Relaxed structures: Fm-3m Al(111) on Fd-3m Bi2Ir2O7(111)

7 cells of Al(111) on 1 of Bi2Ir2O7(111), with [3-1-2] along [10-1]; the film is strained by −2.1% and −2.1% in the plane and +1.8% along its normal. The learned potential PET-MAD placed the film on the substrate, for up to three pairs of terminations. DFT then relaxed up to 6 Å on each side of the interface, with the rest of the substrate held and the rest of the film rigid, and the same atoms of each slab alone.

The interface (Al42Bi8Ir8O28), relaxed in r2SCAN+rVV10:
86
Lattice="7.2885 0 0 -3.6443 6.3121 0 0 0 38.4" pbc="T T F"
O -0.002 2.513 6.993
O -1.47 5.064 6.972
O 1.465 5.062 6.984
Bi 7.248 0.003 7.175
Ir -1.765 3.204 7.496
Ir 1.763 3.192 7.499
Ir -0.009 6.251 7.497
O 2.09 1.215 7.892
O 5.198 1.209 7.878
O 3.639 3.91 7.878
O 7.28 0.002 9.274
O -1.527 3.326 9.418
O 1.529 3.33 9.418
O 0.001 5.975 9.416
Bi 1.783 1.033 10.367
Bi 5.498 1.038 10.376
Ir -0.001 4.21 10.364
Bi 3.639 4.251 10.38
O 3.636 2.106 11.003
O 0 2.464 11.378
O -1.509 5.082 11.381
O 1.511 5.082 11.379
O 1.519 0.885 12.845
O 5.774 0.876 12.841
O 3.649 4.573 12.837
Bi 3.615 2.104 13.323
Ir -0.001 2.089 13.36
Ir -1.832 5.28 13.362
Ir 1.838 5.273 13.353
O -1.522 3.346 13.927
O 1.514 3.333 13.913
O 0.011 5.966 13.921
O -0.005 1.755 15.341
O -2.106 5.469 15.339
O 2.129 5.46 15.318
O 3.657 2.067 15.722
Bi -1.771 3.274 16.194
Bi 0.121 6.202 16.24
Ir -0.001 0.002 16.326
Bi 1.696 3.131 16.272
O 3.671 4.45 17.227
O 5.679 0.818 17.332
O 1.465 1.017 17.418
O -1.437 4.615 18.894
Al 4.044 4.822 18.924
Al 5.732 0.467 19.091
Al 1.114 1.329 19.161
Al -0.985 3.067 19.777
Al 1.643 3.997 19.812
Al -0.406 5.839 19.773
Al 3.679 2.177 19.877
Al -0.43 1.569 22.025
Al 2.725 5.199 22.027
Al -2.025 6.125 21.982
Al 4.28 0.684 22.093
Al 2.141 2.481 22.101
Al 4.779 3.419 22.093
Al 0.08 4.304 22.07
Al 0.083 0.09 24.404
Al 2.686 0.992 24.404
Al 5.289 1.893 24.404
Al 0.604 2.795 24.404
Al 3.207 3.697 24.404
Al -1.479 4.599 24.404
Al 1.124 5.5 24.404
Al 5.81 0.391 26.742
Al 1.124 1.292 26.742
Al 3.727 2.194 26.742
Al -0.958 3.096 26.742
Al 1.645 3.997 26.742
Al 4.248 4.899 26.742
Al -0.438 5.801 26.742
Al 4.254 0.692 29.074
Al -0.431 1.594 29.074
Al 2.172 2.495 29.074
Al 4.775 3.397 29.074
Al 0.089 4.299 29.074
Al 2.692 5.201 29.074
Al -1.993 6.102 29.074
Al 0.093 0.087 31.43
Al 2.696 0.989 31.43
Al 5.299 1.891 31.43
Al 0.614 2.793 31.43
Al 3.217 3.694 31.43
Al -1.469 4.596 31.43
Al 1.134 5.498 31.43

The strained slab of Fm-3m Al(111) alone (Al42), relaxed in r2SCAN+rVV10:
42
Lattice="7.2885 0 0 -3.6443 6.3121 0 0 0 25.6" pbc="T T F"
Al 5.829 0.403 6.944
Al 1.145 1.303 6.946
Al 3.748 2.204 6.946
Al -0.938 3.107 6.945
Al 1.665 4.009 6.946
Al 4.27 4.911 6.947
Al -0.417 5.811 6.945
Al 4.271 0.711 9.295
Al -0.415 1.613 9.295
Al 2.188 2.515 9.295
Al 4.792 3.416 9.295
Al 0.106 4.318 9.295
Al 2.709 5.22 9.296
Al -1.977 6.122 9.294
Al 0.102 0.115 11.63
Al 2.705 1.017 11.63
Al 5.308 1.918 11.63
Al 0.622 2.82 11.63
Al 3.225 3.722 11.63
Al -1.46 4.623 11.63
Al 1.143 5.525 11.63
Al 5.828 0.415 13.968
Al 1.143 1.317 13.968
Al 3.746 2.219 13.968
Al -0.94 3.121 13.968
Al 1.664 4.022 13.968
Al 4.266 4.924 13.968
Al -0.419 5.826 13.968
Al 4.273 0.717 16.3
Al -0.412 1.619 16.3
Al 2.191 2.52 16.3
Al 4.794 3.422 16.3
Al 0.108 4.324 16.3
Al 2.711 5.226 16.3
Al -1.974 6.127 16.3
Al 0.112 0.112 18.656
Al 2.715 1.014 18.656
Al 5.318 1.916 18.656
Al 0.632 2.817 18.656
Al 3.235 3.719 18.656
Al -1.45 4.621 18.656
Al 1.153 5.523 18.656

The interface (Al42Bi8Ir8O28), relaxed in r2SCAN+rVV10:
86
Lattice="7.2885 0 0 -3.6443 6.3121 0 0 0 38.4" pbc="T T F"
O 5.1 1.214 7.207
O 2.144 1.284 7.208
O 3.677 3.814 7.207
O -0.005 4.208 7.231
Bi 0.218 2.15 8.044
Bi -1.895 5.047 8.046
Bi 1.667 5.424 8.047
Ir 3.644 2.105 8.113
O 7.282 0 8.841
O 3.675 0.382 9.165
O 2.135 2.935 9.167
O 5.115 2.998 9.165
O 0.002 2.479 10.6
O -1.498 5.068 10.597
O 1.493 5.076 10.6
Bi -0.002 0.004 11.02
Ir -1.819 3.157 11.105
Ir 1.821 3.159 11.106
Ir -0.001 6.309 11.107
O 2.145 1.242 11.596
O 5.142 1.236 11.596
O 3.647 3.835 11.591
O -1.478 3.328 13.074
O 1.499 3.361 13.074
O -0.013 5.925 13.076
O 3.648 6.304 13.365
Bi 1.835 1.007 14.083
Bi 5.493 1.078 14.076
Ir 0.002 4.204 14.088
Bi 3.602 4.211 14.081
O 3.642 2.1 15.002
O 0.011 2.473 15.072
O -1.497 5.06 15.071
O 1.499 5.071 15.07
O 1.518 0.855 16.548
O 5.778 0.871 16.55
O 3.639 4.556 16.55
Ir 0.007 2.032 17.139
Bi 3.648 2.093 17.105
Ir -1.875 5.275 17.14
Ir 1.873 5.284 17.139
O -1.552 3.284 17.571
O 1.572 3.306 17.561
O -0.012 6 17.568
Al 5.778 0.282 19.323
Al 1.02 1.151 19.321
Al -1.065 2.987 19.313
Al 1.585 3.867 19.304
Al 4.151 4.84 19.328
Al -0.499 5.725 19.313
Al 3.648 2.089 19.883
Al 0.539 2.693 21.705
Al -1.574 4.484 21.72
Al 1.033 5.428 21.699
Al 3.646 6.304 21.703
Al 2.57 0.84 21.904
Al 5.267 1.795 21.91
Al 3.092 3.656 21.902
Al 4.16 0.597 24.162
Al -0.526 1.499 24.162
Al 2.077 2.401 24.162
Al 4.68 3.302 24.162
Al -0.005 4.204 24.162
Al 2.598 5.106 24.162
Al -2.088 6.008 24.162
Al 5.721 0.297 26.501
Al 1.036 1.198 26.501
Al 3.639 2.1 26.501
Al -1.046 3.002 26.501
Al 1.557 3.904 26.501
Al 4.16 4.805 26.501
Al -0.526 5.707 26.501
Al 2.602 0.893 28.833
Al 5.205 1.794 28.833
Al 0.519 2.696 28.833
Al 3.122 3.598 28.833
Al -1.563 4.5 28.833
Al 1.04 5.401 28.833
Al 3.643 6.303 28.833
Al 4.162 0.587 31.188
Al -0.523 1.489 31.188
Al 2.08 2.391 31.188
Al 4.683 3.292 31.188
Al -0.003 4.194 31.188
Al 2.601 5.096 31.188
Al -2.085 5.998 31.188
